Relaxed structures: Mo(110) on LaOBr(001) (matlockite structure)

The metal film is strained to fit the substrate, and the learned potential PET-MAD placed it. DFT then relaxed the substrate's upper half and the film's two nearest planes, with the rest of the film rigid.

The substrate's slab alone (20 Br, 20 La and 20 O atoms), relaxed in r2SCAN+rVV10:
60
Lattice="4.1434 8.2869 0 -8.2869 4.1434 0 0 0 33.0292" pbc="T T F"
Br -6.217 4.141 5.5
Br -2.073 4.141 5.5
Br 2.07 4.141 5.5
Br -2.073 8.285 5.5
Br 2.07 8.285 5.5
La -0.002 2.07 7.087
La -4.145 6.213 7.087
La -0.002 6.213 7.087
La -4.145 10.357 7.087
La -0.002 10.357 7.087
O -2.074 2.07 8.278
O -4.146 4.142 8.278
O -0.002 4.142 8.278
O -6.217 6.213 8.278
O -2.074 6.213 8.278
O 2.07 6.213 8.278
O -4.146 8.285 8.278
O -0.002 8.285 8.278
O 4.141 8.285 8.278
O -2.074 10.357 8.278
La -6.217 4.142 9.472
La -2.074 4.142 9.472
La 2.07 4.142 9.472
La -2.073 8.285 9.472
La 2.07 8.285 9.472
Br -4.143 2.072 10.97
Br 0 2.072 10.97
Br -4.143 6.215 10.97
Br 0 6.215 10.97
Br -4.143 10.359 10.97
Br -6.215 4.143 13.006
Br -2.072 4.143 13.006
Br 2.072 4.143 13.006
Br -2.072 8.287 13.006
Br 2.072 8.287 13.006
La -0.002 2.07 14.503
La -4.145 6.213 14.503
La -0.002 6.213 14.503
La -4.145 10.357 14.503
La -0.002 10.357 14.503
O -2.074 2.07 15.696
O -4.146 4.141 15.696
O -0.003 4.141 15.696
O -6.218 6.213 15.696
O -2.074 6.213 15.696
O 2.069 6.213 15.696
O -4.146 8.285 15.696
O -0.002 8.285 15.696
O 4.141 8.285 15.696
O -2.074 10.357 15.696
La -6.218 4.141 16.887
La -2.074 4.141 16.887
La 2.069 4.141 16.887
La -2.074 8.285 16.887
La 2.069 8.285 16.887
Br -0.002 2.07 18.474
Br -4.146 6.213 18.474
Br -0.002 6.213 18.474
Br -4.146 10.356 18.474
Br -0.002 10.356 18.474

The strained film alone (48 Mo atoms), relaxed in r2SCAN+rVV10:
48
Lattice="4.1434 8.2869 0 -8.2869 4.1434 0 0 0 33.0292" pbc="T T F"
Mo -0.513 2.023 20.868
Mo -3.275 3.404 20.868
Mo -6.037 4.786 20.868
Mo -0.858 4.786 20.868
Mo -3.62 6.167 20.868
Mo 1.559 6.167 20.868
Mo -6.383 7.548 20.868
Mo -1.203 7.548 20.868
Mo -3.966 8.929 20.868
Mo 1.214 8.929 20.868
Mo -1.549 10.31 20.868
Mo -4.311 11.691 20.868
Mo -1.894 2.714 22.955
Mo -4.656 4.096 22.955
Mo 0.523 4.096 22.955
Mo -7.419 5.477 22.955
Mo -2.239 5.477 22.955
Mo -5.002 6.858 22.955
Mo 0.178 6.858 22.955
Mo -2.584 8.239 22.955
Mo 2.595 8.239 22.955
Mo -5.347 9.62 22.955
Mo -0.167 9.62 22.955
Mo -2.93 11.001 22.955
Mo -0.513 2.024 25.162
Mo -3.275 3.405 25.162
Mo -6.037 4.786 25.162
Mo -0.858 4.786 25.162
Mo -3.62 6.167 25.162
Mo 1.559 6.167 25.162
Mo -6.383 7.548 25.162
Mo -1.203 7.548 25.162
Mo -3.966 8.93 25.162
Mo 1.214 8.93 25.162
Mo -1.549 10.311 25.162
Mo -4.311 11.692 25.162
Mo -1.894 2.714 27.384
Mo -4.656 4.096 27.384
Mo 0.523 4.096 27.384
Mo -7.419 5.477 27.384
Mo -2.239 5.477 27.384
Mo -5.002 6.858 27.384
Mo 0.178 6.858 27.384
Mo -2.584 8.239 27.384
Mo 2.595 8.239 27.384
Mo -5.347 9.62 27.384
Mo -0.167 9.62 27.384
Mo -2.93 11.001 27.384
